Relaxed structures from a DFT study of Ti on Si's site in Si (Fd-3m)

They can include metastable forms and reference structures, such as a clean host or a free molecule. Learned potentials proposed many of the starting structures, and made any amorphous part.

A periodic cell (Si215Ti, charge -1, net moment 1 μB), relaxed in HSE06:
216
Lattice="16.3327 0 0 0 0 16.3327 0 -16.3327 0" pbc="T T T"
Si 0.681 -15.652 0.681
Si 6.134 -15.65 0.689
Si 11.566 -15.651 0.683
Si 3.404 -12.928 0.682
Si 8.847 -12.929 0.678
Si 14.29 -12.927 0.683
Si 0.683 -10.198 0.688
Si 6.125 -10.208 0.68
Si 11.568 -10.208 0.678
Si 3.404 -7.486 0.678
Si 8.847 -7.486 0.68
Si 14.289 -7.495 0.688
Si 0.682 -4.767 0.683
Si 6.125 -4.765 0.678
Si 11.567 -4.765 0.682
Si 3.406 -2.043 0.683
Si 8.837 -2.044 0.689
Si 14.291 -2.042 0.681
Si 4.766 -14.289 2.042
Si 10.206 -14.289 2.042
Si 15.652 -14.29 2.042
Si 2.044 -11.567 2.042
Si 7.486 -11.569 2.042
Si 12.928 -11.567 2.042
Si 4.764 -8.847 2.042
Si 10.208 -8.847 2.042
Si 15.652 -8.847 2.042
Si 2.044 -6.127 2.042
Si 7.486 -6.125 2.042
Si 12.928 -6.127 2.042
Si 4.766 -3.405 2.042
Si 10.206 -3.405 2.042
Si 15.652 -3.404 2.042
Si 2.043 -0.68 2.042
Si 7.486 -0.681 2.042
Si 12.929 -0.681 2.042
Si 3.406 -15.651 3.4
Si 8.837 -15.65 3.395
Si 14.291 -15.652 3.402
Si 0.682 -12.927 3.4
Si 6.125 -12.929 3.405
Si 11.567 -12.928 3.402
Si 3.404 -10.208 3.405
Si 8.847 -10.208 3.403
Si 14.289 -10.198 3.395
Si 0.683 -7.495 3.395
Si 6.125 -7.486 3.403
Si 11.568 -7.486 3.405
Si 3.404 -4.765 3.402
Si 8.847 -4.765 3.405
Si 14.29 -4.767 3.4
Si 0.681 -2.042 3.402
Si 6.134 -2.044 3.395
Si 11.566 -2.043 3.4
Si 15.652 -11.55 4.745
Si 15.652 -6.143 4.745
Si 4.783 -0.68 4.745
Si 10.189 -0.681 4.745
Si 2.04 -14.293 4.762
Si 7.486 -14.29 4.766
Si 12.928 -14.289 4.761
Si 4.762 -11.57 4.766
Si 10.208 -11.569 4.765
Si 2.043 -8.847 4.766
Si 7.486 -8.847 4.764
Si 12.929 -8.847 4.766
Si 4.764 -6.125 4.765
Si 10.209 -6.123 4.766
Si 2.044 -3.405 4.761
Si 7.486 -3.404 4.766
Si 12.932 -3.401 4.762
Si 15.652 -0.681 4.762
Si 0.681 -15.652 6.123
Si 6.125 -15.652 6.125
Si 11.544 -15.658 6.095
Si 3.4 -12.932 6.127
Si 8.848 -12.93 6.127
Si 14.297 -12.905 6.096
Si 0.681 -10.208 6.125
Si 6.124 -10.208 6.125
Si 11.569 -10.209 6.127
Si 3.402 -7.484 6.127
Si 8.848 -7.485 6.125
Si 14.291 -7.486 6.125
Si 0.675 -4.789 6.096
Si 6.123 -4.763 6.127
Si 11.571 -4.761 6.127
Si 3.428 -2.036 6.095
Si 8.847 -2.042 6.125
Si 14.291 -2.042 6.123
Si 15.639 -14.264 7.449
Si 15.665 -3.43 7.449
Si 2.07 -0.694 7.448
Si 12.902 -0.668 7.448
Si 4.76 -14.296 7.49
Si 10.211 -14.292 7.485
Si 2.037 -11.573 7.49
Si 7.485 -11.569 7.486
Si 12.931 -11.572 7.485
Si 4.763 -8.847 7.486
Si 10.208 -8.846 7.486
Si 15.652 -8.847 7.487
Si 2.04 -6.121 7.485
Si 7.486 -6.125 7.486
Si 12.935 -6.12 7.49
Si 4.761 -3.402 7.485
Si 10.212 -3.398 7.49
Si 7.486 -0.68 7.487
Si 14.214 -15.576 8.749
Si 0.757 -2.118 8.749
Si 3.393 -15.658 8.845
Si 8.849 -15.653 8.848
Si 0.675 -12.94 8.846
Si 6.124 -12.93 8.846
Si 3.402 -10.209 8.846
Si 8.841 -10.202 8.846
Si 14.291 -10.21 8.848
Si 0.68 -7.484 8.848
Si 6.13 -7.491 8.846
Si 11.569 -7.485 8.846
Si 8.847 -4.764 8.846
Si 14.297 -4.754 8.846
Si 6.123 -2.041 8.848
Si 11.578 -2.036 8.845
Si 11.556 -12.917 8.855
Si 3.415 -4.776 8.855
Si 2.054 -14.279 10.216
Si 7.486 -14.291 10.208
Si 12.918 -14.279 10.2
Si 4.775 -11.558 10.209
Si 10.197 -11.558 10.207
Si 15.652 -11.574 10.208
Si 2.041 -8.847 10.208
Si 7.486 -8.847 10.208
Si 12.93 -8.847 10.208
Si 4.775 -6.136 10.207
Si 10.197 -6.136 10.209
Si 15.652 -6.12 10.208
Si 2.054 -3.415 10.2
Si 7.486 -3.402 10.208
Si 12.917 -3.415 10.216
Si 4.759 -0.681 10.208
Si 10.213 -0.681 10.208
Ti 15.652 -0.68 10.208
Si 6.123 -15.653 11.568
Si 11.578 -15.658 11.571
Si 3.416 -12.917 11.561
Si 8.847 -12.93 11.57
Si 14.297 -12.94 11.57
Si 0.68 -10.21 11.568
Si 6.13 -10.202 11.57
Si 11.569 -10.209 11.569
Si 3.402 -7.485 11.569
Si 8.841 -7.491 11.57
Si 14.291 -7.484 11.568
Si 0.675 -4.754 11.57
Si 6.124 -4.764 11.57
Si 11.556 -4.776 11.561
Si 3.393 -2.036 11.57
Si 8.849 -2.041 11.568
Si 0.757 -15.576 11.667
Si 14.214 -2.118 11.667
Si 4.761 -14.292 12.931
Si 10.212 -14.296 12.926
Si 2.041 -11.572 12.931
Si 7.486 -11.569 12.93
Si 12.935 -11.573 12.926
Si 4.763 -8.846 12.93
Si 10.208 -8.847 12.93
Si 15.652 -8.847 12.929
Si 2.037 -6.12 12.926
Si 7.485 -6.125 12.93
Si 12.931 -6.121 12.931
Si 4.76 -3.398 12.926
Si 10.211 -3.402 12.931
Si 7.486 -0.681 12.929
Si 15.665 -14.264 12.967
Si 15.639 -3.43 12.967
Si 2.07 -0.668 12.968
Si 12.902 -0.694 12.968
Si 3.428 -15.658 14.321
Si 8.846 -15.652 14.291
Si 14.291 -15.652 14.293
Si 0.675 -12.905 14.32
Si 6.123 -12.93 14.289
Si 11.571 -12.932 14.289
Si 3.402 -10.209 14.289
Si 8.848 -10.209 14.291
Si 14.291 -10.208 14.291
Si 0.681 -7.486 14.291
Si 6.124 -7.485 14.291
Si 11.569 -7.484 14.289
Si 3.4 -4.761 14.289
Si 8.848 -4.764 14.289
Si 14.297 -4.789 14.32
Si 0.681 -2.042 14.293
Si 6.125 -2.042 14.291
Si 11.544 -2.036 14.321
Si 10.209 -11.57 15.65
Si 4.762 -6.123 15.65
Si 2.044 -14.289 15.655
Si 7.486 -14.29 15.65
Si 12.932 -14.293 15.654
Si 4.764 -11.569 15.651
Si 15.652 -11.55 15.671
Si 2.043 -8.847 15.65
Si 7.486 -8.847 15.652
Si 12.929 -8.847 15.65
Si 10.208 -6.125 15.651
Si 15.652 -6.143 15.671
Si 2.04 -3.401 15.654
Si 7.486 -3.404 15.65
Si 12.928 -3.405 15.655
Si 4.783 -0.681 15.671
Si 10.189 -0.68 15.671
Si 15.652 -0.681 15.654

A periodic cell (Si215Ti), relaxed in HSE06:
216
Lattice="16.3327 0 0 0 0 16.3327 0 -16.3327 0" pbc="T T T"
Si 0.681 -15.651 0.682
Si 6.131 -15.65 0.686
Si 11.567 -15.651 0.682
Si 3.404 -12.929 0.681
Si 8.847 -12.929 0.68
Si 14.291 -12.928 0.682
Si 0.683 -10.202 0.686
Si 6.125 -10.208 0.681
Si 11.568 -10.208 0.68
Si 3.404 -7.485 0.68
Si 8.847 -7.486 0.68
Si 14.29 -7.491 0.686
Si 0.681 -4.765 0.682
Si 6.125 -4.765 0.68
Si 11.568 -4.765 0.681
Si 3.405 -2.042 0.682
Si 8.841 -2.043 0.686
Si 14.291 -2.042 0.681
Si 4.765 -14.289 2.041
Si 10.207 -14.289 2.042
Si 15.652 -14.29 2.042
Si 2.043 -11.568 2.041
Si 7.486 -11.568 2.041
Si 12.929 -11.568 2.042
Si 4.764 -8.847 2.041
Si 10.208 -8.847 2.041
Si 15.652 -8.847 2.041
Si 2.043 -6.125 2.042
Si 7.486 -6.125 2.041
Si 12.929 -6.126 2.041
Si 4.765 -3.404 2.042
Si 10.207 -3.404 2.041
Si 15.652 -3.404 2.041
Si 2.043 -0.68 2.041
Si 7.486 -0.68 2.042
Si 12.929 -0.68 2.041
Si 3.405 -15.651 3.4
Si 8.842 -15.65 3.397
Si 14.291 -15.651 3.401
Si 0.682 -12.928 3.4
Si 6.125 -12.929 3.403
Si 11.568 -12.929 3.402
Si 3.404 -10.208 3.403
Si 8.847 -10.208 3.402
Si 14.29 -10.202 3.397
Si 0.683 -7.491 3.397
Si 6.125 -7.486 3.402
Si 11.568 -7.486 3.403
Si 3.404 -4.765 3.402
Si 8.847 -4.765 3.403
Si 14.291 -4.766 3.4
Si 0.681 -2.042 3.401
Si 6.13 -2.043 3.397
Si 11.567 -2.042 3.4
Si 2.042 -14.291 4.761
Si 7.486 -14.29 4.763
Si 12.93 -14.29 4.762
Si 4.764 -11.569 4.764
Si 10.208 -11.569 4.763
Si 15.654 -11.557 4.751
Si 2.043 -8.847 4.763
Si 7.486 -8.847 4.763
Si 12.929 -8.847 4.763
Si 4.764 -6.125 4.763
Si 10.209 -6.124 4.764
Si 15.651 -6.137 4.751
Si 2.042 -3.403 4.762
Si 7.486 -3.404 4.763
Si 12.93 -3.403 4.761
Si 4.776 -0.679 4.752
Si 10.196 -0.682 4.751
Si 15.652 -0.68 4.761
Si 0.681 -15.652 6.12
Si 6.127 -15.652 6.123
Si 11.551 -15.653 6.106
Si 3.402 -12.931 6.125
Si 8.847 -12.929 6.124
Si 14.293 -12.911 6.106
Si 0.681 -10.206 6.123
Si 6.125 -10.208 6.123
Si 11.568 -10.208 6.124
Si 3.404 -7.486 6.124
Si 8.847 -7.485 6.123
Si 14.291 -7.487 6.123
Si 0.68 -4.782 6.106
Si 6.125 -4.764 6.124
Si 11.57 -4.763 6.125
Si 3.421 -2.041 6.106
Si 8.845 -2.042 6.123
Si 14.291 -2.042 6.12
Si 4.766 -14.29 7.485
Si 10.207 -14.291 7.485
Si 15.656 -14.264 7.459
Si 2.043 -11.567 7.485
Si 7.486 -11.568 7.484
Si 12.93 -11.568 7.485
Si 4.765 -8.847 7.484
Si 10.207 -8.847 7.484
Si 15.652 -8.847 7.485
Si 2.042 -6.126 7.485
Si 7.486 -6.125 7.484
Si 12.93 -6.127 7.485
Si 4.765 -3.403 7.485
Si 10.206 -3.403 7.485
Si 15.649 -3.429 7.459
Si 2.068 -0.676 7.46
Si 7.486 -0.681 7.485
Si 12.904 -0.684 7.46
Si 3.408 -15.652 8.847
Si 8.846 -15.651 8.846
Si 14.21 -15.57 8.763
Si 0.681 -12.926 8.846
Si 6.127 -12.928 8.846
Si 11.551 -12.912 8.848
Si 3.405 -10.206 8.846
Si 8.842 -10.203 8.845
Si 14.291 -10.207 8.846
Si 0.681 -7.487 8.846
Si 6.13 -7.491 8.845
Si 11.567 -7.487 8.846
Si 3.421 -4.782 8.848
Si 8.845 -4.765 8.846
Si 14.292 -4.768 8.847
Si 0.763 -2.124 8.764
Si 6.126 -2.042 8.846
Si 11.565 -2.041 8.847
Si 2.068 -14.265 10.204
Si 7.486 -14.29 10.208
Si 12.905 -14.266 10.211
Si 4.776 -11.557 10.206
Si 10.196 -11.557 10.209
Si 15.652 -11.566 10.208
Si 2.043 -8.847 10.208
Si 7.486 -8.847 10.208
Si 12.929 -8.847 10.208
Si 4.776 -6.137 10.209
Si 10.196 -6.137 10.207
Si 15.653 -6.127 10.208
Si 2.068 -3.428 10.211
Si 7.486 -3.404 10.208
Si 12.905 -3.428 10.204
Si 4.767 -0.681 10.208
Si 10.205 -0.68 10.208
Ti 15.653 -0.68 10.21
Si 6.126 -15.651 11.57
Si 11.565 -15.652 11.569
Si 3.421 -12.912 11.568
Si 8.845 -12.928 11.57
Si 14.291 -12.926 11.569
Si 0.681 -10.207 11.57
Si 6.13 -10.202 11.571
Si 11.567 -10.206 11.569
Si 3.405 -7.488 11.57
Si 8.842 -7.491 11.571
Si 14.291 -7.487 11.569
Si 0.681 -4.768 11.569
Si 6.127 -4.765 11.569
Si 11.551 -4.782 11.568
Si 3.407 -2.041 11.569
Si 8.846 -2.042 11.57
Si 0.764 -15.569 11.653
Si 14.208 -2.124 11.653
Si 4.765 -14.29 12.93
Si 10.206 -14.29 12.93
Si 2.042 -11.568 12.931
Si 7.486 -11.568 12.931
Si 12.93 -11.567 12.93
Si 4.765 -8.847 12.931
Si 10.207 -8.847 12.931
Si 15.652 -8.847 12.931
Si 2.042 -6.127 12.931
Si 7.486 -6.126 12.931
Si 12.93 -6.126 12.93
Si 4.766 -3.403 12.93
Si 10.207 -3.403 12.93
Si 7.486 -0.68 12.931
Si 15.649 -14.265 12.956
Si 15.656 -3.429 12.956
Si 2.068 -0.684 12.956
Si 12.903 -0.677 12.957
Si 3.421 -15.653 14.31
Si 8.846 -15.651 14.293
Si 14.291 -15.652 14.295
Si 0.68 -12.912 14.31
Si 6.125 -12.929 14.292
Si 11.57 -12.93 14.291
Si 3.404 -10.208 14.292
Si 8.847 -10.208 14.292
Si 14.291 -10.206 14.293
Si 0.681 -7.487 14.293
Si 6.125 -7.485 14.292
Si 11.569 -7.486 14.292
Si 3.402 -4.763 14.291
Si 8.847 -4.765 14.292
Si 14.292 -4.782 14.309
Si 0.681 -2.042 14.295
Si 6.127 -2.042 14.293
Si 11.55 -2.04 14.31
Si 2.042 -14.29 15.654
Si 7.486 -14.289 15.653
Si 12.93 -14.29 15.654
Si 4.764 -11.569 15.652
Si 10.208 -11.569 15.652
Si 15.651 -11.557 15.664
Si 2.043 -8.847 15.653
Si 7.486 -8.847 15.652
Si 12.929 -8.847 15.653
Si 4.764 -6.124 15.652
Si 10.208 -6.125 15.652
Si 15.654 -6.137 15.664
Si 2.042 -3.403 15.654
Si 7.486 -3.404 15.653
Si 12.93 -3.403 15.653
Si 4.776 -0.682 15.664
Si 10.196 -0.679 15.665
Si 15.652 -0.68 15.655
